Relaxed surfaces of NbMoB (Cmcm)

Miller indices refer to the conventional cell with roughly a = 3.2 Å, b = 14.9 Å, c = 3.1 Å. A slab's termination, or an adsorbate's site, needn't be the most stable one. Unless it was free, the lattice is the bulk crystal's, which may come from another functional.

A (010) slab (4 B, 4 Mo and 4 Nb atoms), relaxed in PBEsol with the first 5 atoms held:
12
Lattice="3.1516 0 0 0 3.2321 0 0 0 27.9356" pbc="T T F"
Mo 0.788 1.616 11.667
Mo 2.364 0 13.115
Nb 0.788 1.616 14.82
B 2.364 0 15.601
B 0.788 0 16.611
Nb 0.788 0 7.419
B 2.364 1.616 8.188
B 0.788 1.616 9.131
Nb 2.364 0 9.941
Nb 2.364 1.616 17.399
Mo 0.788 0 19.109
Mo 2.364 1.616 20.426

A (111) slab (10 B, 10 Mo and 10 Nb atoms), relaxed in PBEsol:
30
Lattice="4.5143 0 0 -1.157 7.5155 0 0 0 24.6671" pbc="T T F"
B 4.029 0.149 7.505
Nb 1.752 0.853 7.61
Mo 4.048 2.528 7.84
Mo 1.799 3.95 8.039
B 1.79 6.441 8.208
Nb -0.469 5.683 8.275
B 0.663 7.26 9.648
Nb 4.076 0.52 9.79
Mo 1.823 2.195 9.964
Mo -0.428 3.643 10.193
Nb 1.826 5.321 10.44
B -0.43 6.1 10.578
B 2.977 6.908 11.871
Nb 1.873 0.172 11.994
Mo 4.135 1.854 12.214
Mo 1.878 3.29 12.454
Nb -0.375 4.973 12.673
B 1.879 5.752 12.797
B 0.771 6.56 14.09
Nb 3.03 7.339 14.227
Mo 1.926 1.502 14.474
Mo -0.324 2.95 14.703
Nb 1.937 4.624 14.877
B -0.322 5.4 15.019
Nb 0.81 6.977 16.392
B 3.066 6.219 16.459
Mo 4.214 1.194 16.628
Mo 1.965 2.617 16.827
Nb -0.253 4.292 17.057
B 1.984 4.995 17.162

A (150) slab (10 B, 10 Mo and 10 Nb atoms), relaxed in PBEsol:
30
Lattice="3.1516 0 0 0 10.9772 0 0 0 24.2748" pbc="T T F"
B 0.788 6.296 7.509
Mo 2.364 1.514 7.835
Nb 0.788 3.881 7.762
Mo 0.788 10.486 7.842
B 2.364 5.652 7.909
Nb 2.364 8.04 7.916
B 0.788 8.674 9.568
Nb 0.788 6.285 9.831
Mo 2.364 3.942 9.926
Mo 0.788 1.75 9.967
Nb 2.364 10.392 10.086
B 2.364 7.992 10.282
B 0.788 0.078 11.78
Nb 0.788 8.647 11.976
Mo 0.788 4.134 12.134
Mo 2.364 6.301 12.141
Nb 2.364 1.787 12.299
B 2.364 10.356 12.495
B 0.788 2.443 13.993
Nb 0.788 0.042 14.189
Mo 0.788 6.492 14.349
Mo 2.364 8.684 14.308
Nb 2.364 4.15 14.444
B 2.364 1.76 14.707
Nb 0.788 2.395 16.358
B 0.788 4.782 16.366
Mo 0.788 8.92 16.439
Mo 2.364 10.925 16.433
Nb 2.364 6.553 16.513
B 2.364 4.139 16.766

A (151) slab (12 B, 12 Mo and 12 Nb atoms), relaxed in PBEsol:
36
Lattice="4.5143 0 0 -1.2708 9.3291 0 0 0 24.6418" pbc="T T F"
Nb 1.769 1.8 7.62
Mo 2.915 7.364 7.635
B 0.644 3.862 7.822
B 4.056 2.522 8.022
Nb 2.89 4.523 8.231
Mo 0.632 8.443 8.379
Mo 0.661 5.903 9.072
Nb 4.132 0.475 9.256
B 2.965 2.566 9.504
B 1.865 1.114 9.789
Nb 0.708 3.188 10.027
Mo 2.93 7.072 10.042
Mo 2.971 4.547 10.951
Nb 0.665 8.425 11.082
B 0.764 1.194 11.283
B 2.922 9.051 11.573
Nb 3.02 1.822 11.758
Mo 0.721 5.701 11.842
Mo 0.778 3.184 12.799
Nb 2.993 7.064 12.884
B 1.82 9.164 13.068
B 0.735 7.691 13.359
Nb 0.834 0.461 13.56
Mo 3.041 4.339 13.691
Mo 3.083 1.814 14.6
Nb 0.79 5.698 14.615
B -0.367 7.772 14.853
B 3.048 6.32 15.138
Nb 1.881 8.411 15.386
Mo 0.837 2.982 15.57
Mo 0.867 0.443 16.263
Nb 3.123 4.363 16.411
B 1.957 6.364 16.62
B 0.854 5.023 16.82
Mo 3.097 1.522 17.007
Nb -0.271 7.086 17.022

A (261) slab (18 B, 18 Mo and 18 Nb atoms), relaxed in PBEsol:
54
Lattice="7.0835 0 0 -2.2121 8.5919 0 0 0 25.3029" pbc="T T F"
Nb 6.415 1.004 7.603
Mo 4.214 2.851 7.829
B -0.828 8.47 7.77
Mo 2.122 4.33 7.884
B 4.949 7.369 7.87
Nb -0.105 6.215 8.044
Nb 3.535 0.206 8.651
B 3.471 7.731 8.743
Mo 1.449 2.022 8.841
B 2.084 6.551 8.886
Mo -0.683 3.668 8.984
Nb 4.262 5.509 9.186
Nb -1.448 8.085 9.981
Mo 5.741 1.31 10.094
B 0.703 7.028 10.097
Mo 3.6 2.939 10.212
B -0.691 5.811 10.229
Nb 1.462 4.769 10.418
Nb 2.846 7.347 11.096
Mo 2.93 0.593 11.329
B 4.974 6.304 11.348
Mo 0.783 2.215 11.467
B 3.581 5.093 11.464
Nb 5.722 4.044 11.698
Nb 0.043 6.628 12.363
B 2.174 5.603 12.588
Mo -2.104 8.473 12.61
Mo 5.054 1.491 12.693
B 0.775 4.361 12.715
Nb 2.907 3.336 12.94
Nb 4.311 5.919 13.605
B -0.632 4.871 13.838
Mo 2.167 7.749 13.836
Mo 2.231 0.779 13.974
B 5.059 3.659 13.955
Nb 0.103 2.617 14.206
Nb 1.488 5.194 14.885
B 3.64 4.152 15.074
Mo -0.651 7.025 15.091
Mo 6.504 0.062 15.209
B 2.246 2.936 15.206
Nb 4.397 1.879 15.322
Nb 5.771 4.454 16.117
Mo 3.633 6.296 16.318
B 0.865 3.413 16.417
Mo 1.501 7.942 16.462
B -0.521 2.233 16.56
Nb 1.627 1.166 16.652
Nb 3.054 3.749 17.259
B 5.084 2.595 17.433
Mo 0.827 5.633 17.419
B 3.777 1.493 17.533
Mo -1.264 7.112 17.474
Nb 5.83 0.367 17.7

A (171) slab (14 B, 14 Mo and 14 Nb atoms), relaxed in PBEsol:
42
Lattice="4.5143 0 0 0.9294 10.8434 0 0 0 25.157" pbc="T T F"
Nb 2.83 8.018 7.541
Mo 2.945 5.215 7.915
B 5.102 8.652 8.024
B 1.689 10.013 8.042
Mo 2.999 2.703 8.296
Nb 3.934 10.6 8.542
Nb 0.667 6.429 8.95
Mo 0.728 3.631 9.242
B 4.012 8.455 9.508
Mo 0.773 0.987 9.604
B 2.918 6.975 9.557
Nb 1.756 8.992 10.112
Nb 2.978 4.806 10.481
Mo 3.039 1.997 10.724
B 1.808 6.827 11.044
B 0.721 5.333 11.083
Mo 4.012 10.196 11.236
Nb 4.064 7.368 11.616
Nb 0.782 3.137 12.001
Mo 0.832 0.329 12.304
B 3.035 3.68 12.596
B 4.135 5.183 12.561
Mo 1.823 8.534 12.853
Nb 1.874 5.726 13.156
Nb 3.106 1.494 13.541
Mo 4.087 9.51 13.921
B 0.848 2.035 14.113
B 1.934 3.529 14.074
Mo 4.131 6.865 14.433
Nb 4.192 4.057 14.676
Nb 1.829 10.714 15.045
B 3.158 0.407 15.649
B 4.251 1.888 15.6
Mo 1.883 7.876 15.553
Mo 1.928 5.231 15.915
Nb 1.988 2.434 16.207
Nb 4.165 9.106 16.615
Mo 4.17 6.16 16.861
B 2.067 0.211 17.133
B 1.896 9.693 17.115
Mo 4.225 3.648 17.242
Nb 4.34 0.845 17.616

A (2 10 1) slab (20 B, 20 Mo and 20 Nb atoms), relaxed in PBEsol:
60
Lattice="7.0835 0 0 3.3967 10.3395 0 0 0 24.5712" pbc="T T F"
Nb 7.096 0.623 7.626
Mo 4.937 6.818 7.644
B 5.086 1.732 7.692
B 6.384 2.835 7.84
Nb 4.328 4.006 7.928
Mo 2.855 8.185 8.037
Mo 2.174 5.746 8.49
B 2.197 0.774 8.617
B 3.592 1.892 8.612
Nb 7.8 9.976 8.583
Nb 1.465 2.982 8.784
Mo 7.13 7.228 8.969
Mo 6.46 4.714 9.341
Nb 4.989 9.015 9.536
B 9.911 10.068 9.636
B 0.83 0.947 9.8
Nb 5.767 1.984 9.919
Mo 4.326 6.291 9.958
Mo 3.657 3.729 10.46
Nb 9.261 7.998 10.616
B 7.111 9.062 10.648
Nb 2.985 1.016 10.846
B 8.507 10.27 10.822
Mo 8.602 5.272 10.967
Mo 7.932 2.753 11.488
Nb 6.463 7 11.646
B 4.316 8.073 11.686
B 5.711 9.296 11.833
Nb 0.181 0.011 11.881
Mo 5.793 4.279 11.996
Mo 5.123 1.74 12.576
Nb 3.651 6.009 12.691
B 8.601 7.063 12.738
B 2.913 8.286 12.885
Nb 7.849 9.359 12.925
Mo 2.983 3.266 13.083
Mo 2.313 0.747 13.605
Nb 7.931 5.004 13.725
B 5.805 6.089 13.749
B 7.201 7.297 13.923
Nb 5.051 8.361 13.955
Mo 7.258 2.29 14.112
Mo 9.987 10.068 14.613
Nb 5.149 4.036 14.653
B 3.002 5.072 14.772
B 4.401 6.29 14.935
Nb 9.323 7.344 15.035
Mo 4.455 1.305 15.23
Mo 7.182 9.131 15.602
Nb 2.367 3.037 15.787
B 7.323 4.127 15.959
B 8.718 5.245 15.954
Nb 6.512 6.383 15.989
Mo 1.658 0.273 16.081
Mo 4.374 8.174 16.535
Nb 6.587 2.013 16.643
B 4.531 3.185 16.731
B 5.829 4.288 16.879
Nb 3.819 5.396 16.945
Mo 9.375 9.541 16.927

A (0 10 1) slab (16 B, 16 Mo and 16 Nb atoms), relaxed in PBEsol:
48
Lattice="3.2321 0 0 1.616 17.4218 0 0 0 24.8271" pbc="T T F"
Mo 3.232 2.379 7.583
Nb 3.232 9.409 7.663
B 1.616 11.066 7.725
B 1.616 12.939 7.974
Nb 3.232 14.629 7.96
Mo 1.616 4.252 8.056
Mo 1.616 16.828 8.726
Nb 3.232 6.448 8.871
B 1.616 8.26 8.962
B 1.616 10.066 9.226
Nb 3.232 11.857 9.172
Mo 1.616 1.469 9.365
Mo 1.616 14.044 10.097
Nb 3.232 3.644 10.248
B 1.616 5.401 10.263
B 1.616 7.241 10.482
Nb 3.232 9.005 10.572
Mo 3.232 16.088 10.708
Mo 1.616 11.17 11.426
Nb 3.232 0.791 11.592
B 1.616 2.551 11.638
B 1.616 4.424 11.847
Nb 3.232 6.176 11.876
Mo 3.232 13.225 12.05
Mo 1.616 8.321 12.777
Nb 1.616 15.37 12.951
B 3.232 17.122 12.981
B 1.616 1.573 13.189
Nb 3.232 3.333 13.235
Mo 3.232 10.376 13.401
Mo 1.616 5.458 14.119
Nb 1.616 12.541 14.255
B 3.232 14.305 14.345
Nb 3.232 0.481 14.579
B 3.232 16.145 14.564
Mo 3.232 7.502 14.73
Mo 1.616 2.655 15.462
B 3.232 11.48 15.602
Nb 1.616 9.69 15.655
B 3.232 13.286 15.865
Nb 1.616 15.098 15.956
Mo 3.232 4.718 16.101
Mo 3.232 17.294 16.772
Nb 1.616 6.917 16.867
B 3.232 8.607 16.853
B 3.232 10.48 17.102
Mo 3.232 1.745 17.244
Nb 1.616 12.137 17.164

A (061) slab (12 B, 12 Mo and 12 Nb atoms), relaxed in PBEsol:
36
Lattice="3.2321 0 0 1.616 12.025 0 0 0 25.416" pbc="T T F"
Nb 3.232 0.114 7.532
Mo 1.616 2.485 7.834
B 3.232 10.477 7.884
Mo 3.232 4.511 7.965
B 3.232 8.627 8.052
Nb 1.616 6.904 8.3
Nb 1.616 9.699 9.296
Mo 1.615 0.003 9.708
B 3.232 7.966 9.718
Mo 3.232 2.15 9.881
B 3.232 6.135 9.862
Nb 1.616 4.415 10.224
Nb 1.616 7.235 11.282
B 3.232 5.518 11.637
Mo 3.232 9.532 11.657
B 3.232 3.66 11.834
Mo 1.616 11.663 11.814
Nb 1.616 1.938 12.194
Nb 1.616 4.766 13.222
B 3.232 3.045 13.582
Mo 3.232 7.066 13.602
B 3.232 1.186 13.779
Mo 1.617 9.198 13.759
Nb 3.232 11.495 14.134
Nb 1.616 2.29 15.192
Mo 3.232 4.555 15.535
B 3.232 0.57 15.554
Mo 1.617 6.701 15.708
B 1.616 10.763 15.698
Nb 3.232 9.031 16.12
Nb 3.232 11.826 17.116
B 1.616 10.103 17.364
Mo 3.232 2.193 17.451
B 1.617 8.252 17.532
Mo 1.616 4.22 17.582
Nb 3.233 6.59 17.884

A (041) slab (10 B, 10 Mo and 10 Nb atoms), relaxed in PBEsol:
30
Lattice="3.2321 0 0 1.616 9.7437 0 0 0 26.2487" pbc="T T F"
B 3.232 4.734 7.62
Nb 1.616 3.162 8.129
Mo 3.232 0.785 8.236
Nb 1.616 6.113 8.513
Mo 3.232 8.587 8.482
B 3.232 4.51 9.323
B 3.232 2.724 9.826
Nb 1.616 1.116 10.5
Mo 1.616 8.558 10.569
Mo 3.232 6.419 10.82
Nb 1.616 4.095 10.968
B 3.232 2.476 11.657
B 3.232 0.692 12.212
Nb 3.232 8.822 12.891
Mo 1.616 6.506 12.977
Mo 3.232 4.376 13.272
Nb 1.616 2.06 13.358
B 3.232 0.446 14.037
B 1.616 8.406 14.592
Nb 3.232 6.787 15.281
Mo 1.616 4.464 15.429
Nb 1.616 0.023 15.749
Mo 3.232 2.324 15.68
B 1.616 8.159 16.423
B 1.616 6.372 16.926
Nb 3.232 4.769 17.736
Mo 1.616 2.296 17.766
Mo 3.232 0.354 18.012
Nb 3.232 7.72 18.12
B 1.616 6.149 18.628

A (190) slab (14 B, 14 Mo and 14 Nb atoms), relaxed in PBEsol:
42
Lattice="3.1516 0 0 0 16.3323 0 0 0 24.5024" pbc="T T F"
B 0.788 13.22 7.528
Nb 2.364 14.925 7.486
Mo 2.364 5.781 7.76
B 2.364 12.727 8.124
Mo 0.788 3.857 8.156
Nb 0.788 10.948 8.391
Nb 2.364 1.586 8.857
B 0.788 16.056 8.871
Mo 2.364 8.718 9.066
Mo 0.788 6.66 9.605
B 2.364 15.619 9.72
Nb 0.788 13.847 9.775
B 0.788 2.613 10.297
Nb 2.364 4.413 10.369
Mo 2.364 11.573 10.462
Mo 0.788 9.477 11.084
Nb 0.788 0.363 11.153
B 2.364 2.148 11.165
B 0.788 5.494 11.813
Nb 2.364 7.292 11.888
Mo 2.364 14.475 11.975
Mo 0.788 12.366 12.528
Nb 0.788 3.216 12.614
B 2.364 5.015 12.69
B 0.788 8.36 13.337
Nb 2.364 10.145 13.35
Mo 2.364 1.031 13.419
Mo 0.788 15.268 14.04
Nb 0.788 6.095 14.134
B 2.364 7.895 14.206
Nb 2.364 12.994 14.727
B 0.788 11.222 14.783
Mo 2.364 3.849 14.898
Mo 0.788 1.79 15.437
Nb 0.788 8.923 15.645
B 2.364 10.785 15.631
Nb 2.364 15.893 16.112
Mo 2.364 6.651 16.347
B 0.788 14.113 16.379
Mo 0.788 4.727 16.742
Nb 0.788 11.916 17.017
B 2.364 13.62 16.975

A (152) slab (16 B, 16 Mo and 16 Nb atoms), relaxed in PBEsol:
48
Lattice="7.1915 0 0 -0.0714 8.231 0 0 0 24.1652" pbc="T T F"
B 0.403 2.177 7.587
Nb 1.707 0.344 7.675
Mo 4.515 5.165 7.743
Nb 2.373 3.273 7.794
Mo 6.591 6.617 7.777
B 3.786 1.379 7.949
B 4.558 2.844 8.601
Nb 6.009 0.964 8.768
Nb 6.731 3.866 8.927
Mo 1.632 5.748 8.863
Mo 3.793 7.376 8.854
B 0.996 1.961 9.205
B 1.675 3.503 9.975
Nb 3.113 1.585 10.147
Mo 5.952 6.348 10.129
Nb 3.82 4.516 10.221
Mo 0.907 7.972 10.164
B 5.264 2.591 10.365
B 5.947 4.093 11.215
Mo 5.267 0.358 11.432
Nb 0.207 2.199 11.362
Mo 3.041 6.964 11.42
Nb 0.879 5.12 11.521
B 2.355 3.211 11.669
B 3.027 4.71 12.496
Nb 4.502 2.801 12.644
Mo 2.341 0.958 12.745
Mo 0.114 7.563 12.733
Nb 5.175 5.723 12.803
B 6.626 3.829 12.95
B 0.118 5.33 13.8
Nb 1.561 3.405 13.944
Mo 6.621 1.573 14.036
Nb 2.268 6.336 14.018
Mo 4.403 8.181 14.001
B 3.707 4.419 14.19
B 4.386 5.96 14.96
Nb 5.842 4.056 15.238
Mo 1.589 0.546 15.311
Mo 3.749 2.173 15.302
Nb 6.564 6.957 15.397
B 0.824 5.078 15.564
B 1.596 6.543 16.216
Mo 5.982 1.305 16.388
Mo 0.866 2.757 16.422
Nb 3.009 4.649 16.371
Nb 3.675 7.577 16.49
B 4.979 5.744 16.579

A (1 11 0) slab (18 B, 18 Mo and 18 Nb atoms), relaxed in PBEsol:
54
Lattice="3.1516 0 0 0 19.2667 0 0 0 25.465" pbc="T T F"
Mo 2.364 15.206 7.585
Nb 0.788 1.132 7.804
B 2.364 2.724 7.84
Nb 2.364 8.046 7.864
B 0.788 6.368 8.016
Mo 0.788 13.32 8.133
Mo 2.364 18.279 8.648
B 2.364 5.914 8.681
Nb 0.788 4.08 8.817
Nb 2.364 11.106 9.019
B 0.788 9.259 9.175
Mo 0.788 16.22 9.354
Mo 2.364 1.891 9.965
B 2.364 8.874 10.045
Nb 0.788 7.095 10.223
Nb 2.364 14.037 10.293
B 0.788 12.239 10.372
Mo 0.788 19.138 10.618
Mo 2.364 4.902 11.072
B 2.364 11.844 11.28
Nb 0.788 10.062 11.401
B 0.788 15.228 11.647
Nb 2.364 17.027 11.554
Mo 0.788 2.902 11.859
Mo 2.364 7.914 12.392
Nb 0.788 13.033 12.632
B 2.364 14.826 12.565
Nb 2.364 0.736 12.833
B 0.788 18.209 12.9
Mo 0.788 5.855 13.073
Mo 2.364 10.867 13.606
B 2.364 17.807 13.818
Nb 0.788 16.009 13.911
Nb 2.364 3.706 14.064
B 0.788 1.925 14.185
Mo 0.788 8.866 14.393
Mo 2.364 13.898 14.847
B 2.364 1.529 15.093
Nb 2.364 6.674 15.242
Nb 0.788 18.998 15.172
B 0.788 4.895 15.42
Mo 0.788 11.877 15.5
Mo 2.364 16.815 16.111
B 2.364 4.51 16.29
Nb 0.788 2.663 16.446
Nb 2.364 9.689 16.648
B 0.788 7.854 16.784
Mo 0.788 14.756 16.817
Mo 2.364 0.448 17.332
B 2.364 7.4 17.449
Nb 0.788 5.722 17.601
B 0.788 11.044 17.625
Nb 2.364 12.637 17.661
Mo 0.788 17.829 17.88

A (0 12 1) slab (18 B, 18 Mo and 18 Nb atoms), relaxed in PBEsol:
54
Lattice="3.2321 0 0 1.616 20.3169 0 0 0 24.7892" pbc="T T F"
B 3.232 0.83 7.616
Nb 1.616 2.414 7.64
Mo 3.232 7.543 7.595
Nb 3.232 14.532 8.146
Mo 1.616 9.384 8.188
B 1.616 16.19 8.309
Mo 3.232 4.525 8.543
Nb 3.232 19.785 8.604
B 1.616 18.011 8.685
Nb 3.232 11.517 9.146
Mo 1.616 6.518 9.32
B 1.616 13.318 9.375
B 1.616 15.098 9.748
Mo 3.232 1.626 9.753
Nb 3.232 16.898 9.803
Nb 3.232 8.626 10.336
Mo 1.616 3.628 10.477
B 1.616 10.379 10.463
B 1.616 12.196 10.81
Mo 1.616 19.014 10.847
Nb 3.232 13.952 11.028
Nb 3.232 5.687 11.493
Mo 1.616 0.684 11.619
B 1.616 7.441 11.649
B 1.616 9.294 11.982
Mo 1.616 16.056 12.036
Nb 3.232 11.039 12.126
Nb 3.232 2.764 12.663
B 1.616 4.509 12.807
Mo 3.232 18.064 12.753
B 1.616 6.362 13.14
Mo 1.616 13.119 13.17
Nb 3.232 8.116 13.297
Nb 1.616 20.168 13.761
Mo 3.232 15.106 13.942
B 1.616 1.607 13.979
B 1.616 3.424 14.326
Mo 1.616 10.175 14.312
Nb 3.232 5.177 14.453
Mo 3.232 12.177 15.036
Nb 1.616 17.221 14.986
B 3.232 19.021 15.041
B 1.616 0.485 15.415
Mo 1.616 7.285 15.469
Nb 3.232 2.286 15.643
B 3.232 16.109 16.104
Mo 3.232 9.278 16.246
Nb 1.616 14.335 16.185
B 3.232 17.93 16.48
Mo 1.616 4.419 16.601
Nb 1.616 19.588 16.643
Nb 1.616 11.389 17.15
Mo 3.232 6.26 17.194
B 3.232 12.973 17.173

A (241) slab (16 B, 16 Mo and 16 Nb atoms), relaxed in PBEsol:
48
Lattice="7.0835 0 0 2.067 7.9675 0 0 0 25.3607" pbc="T T F"
Nb 7.158 7.557 7.633
Mo 3.077 1.417 7.669
B 2.13 6.511 7.99
B 7.904 5.432 8.27
Nb 2.841 4.328 8.58
Mo 5.034 2.43 8.657
Mo 7.167 0.807 8.753
Nb 4.282 6.975 8.823
B 6.418 5.928 9.07
B 5.022 4.79 9.386
Nb 7.211 3.782 9.84
Mo 2.275 1.949 9.923
Mo 4.41 0.308 10.092
Nb 8.574 6.475 10.23
B 3.64 5.433 10.501
B 2.242 4.263 10.825
Nb 4.395 3.267 11.196
Mo 6.549 1.419 11.266
Mo 3.673 7.766 11.389
Nb 5.784 5.9 11.451
B 7.911 4.914 11.853
B 6.528 3.728 12.162
Mo 3.729 0.9 12.595
Nb 1.592 2.752 12.555
Nb 2.978 5.397 12.805
Mo 7.923 7.249 12.766
B 5.125 4.421 13.199
B 3.742 3.235 13.508
Nb 5.869 2.249 13.91
Mo 0.896 0.383 13.971
Mo 5.103 6.73 14.095
Nb 7.257 4.882 14.165
B 2.327 3.886 14.536
B 0.929 2.716 14.859
Nb 3.078 1.674 15.13
Mo 7.242 7.841 15.269
Mo 2.294 6.2 15.437
Nb 4.442 4.367 15.52
B 6.631 3.359 15.975
B 5.234 2.221 16.29
Nb 7.371 1.174 16.538
Mo 4.485 7.342 16.608
Mo 6.619 5.719 16.704
Nb 1.728 3.821 16.781
B 3.749 2.717 17.091
B 2.439 1.638 17.37
Nb 4.495 0.592 17.728
Mo 8.576 6.732 17.692

A (130) slab (10 B, 10 Mo and 10 Nb atoms), relaxed in PBEsol:
30
Lattice="3.1516 0 0 0 8.8721 0 0 0 27.7523" pbc="T T F"
Mo 2.364 0.224 7.658
Nb 0.788 2.389 7.925
B 0.788 4.775 8.312
B 2.364 4.029 8.599
Nb 2.364 6.355 9.062
Mo 0.788 8.696 9.558
Mo 2.364 1.956 10.116
Nb 0.788 4.215 10.55
B 0.788 6.604 10.872
B 2.364 5.767 11.392
Nb 2.364 8.144 11.822
Mo 0.788 1.579 12.26
Mo 2.364 3.682 12.801
Nb 0.788 5.988 13.21
B 0.788 8.377 13.607
B 2.364 7.519 14.145
Nb 2.364 1.035 14.542
Mo 0.788 3.341 14.952
Mo 2.364 5.444 15.493
Nb 0.788 7.751 15.931
B 0.788 1.256 16.36
B 2.364 0.419 16.881
Nb 2.364 2.808 17.202
Mo 0.788 5.067 17.636
Mo 2.364 7.199 18.194
Nb 0.788 0.668 18.69
B 0.788 2.995 19.154
B 2.364 2.248 19.44
Nb 2.364 4.634 19.828
Mo 0.788 6.799 20.094
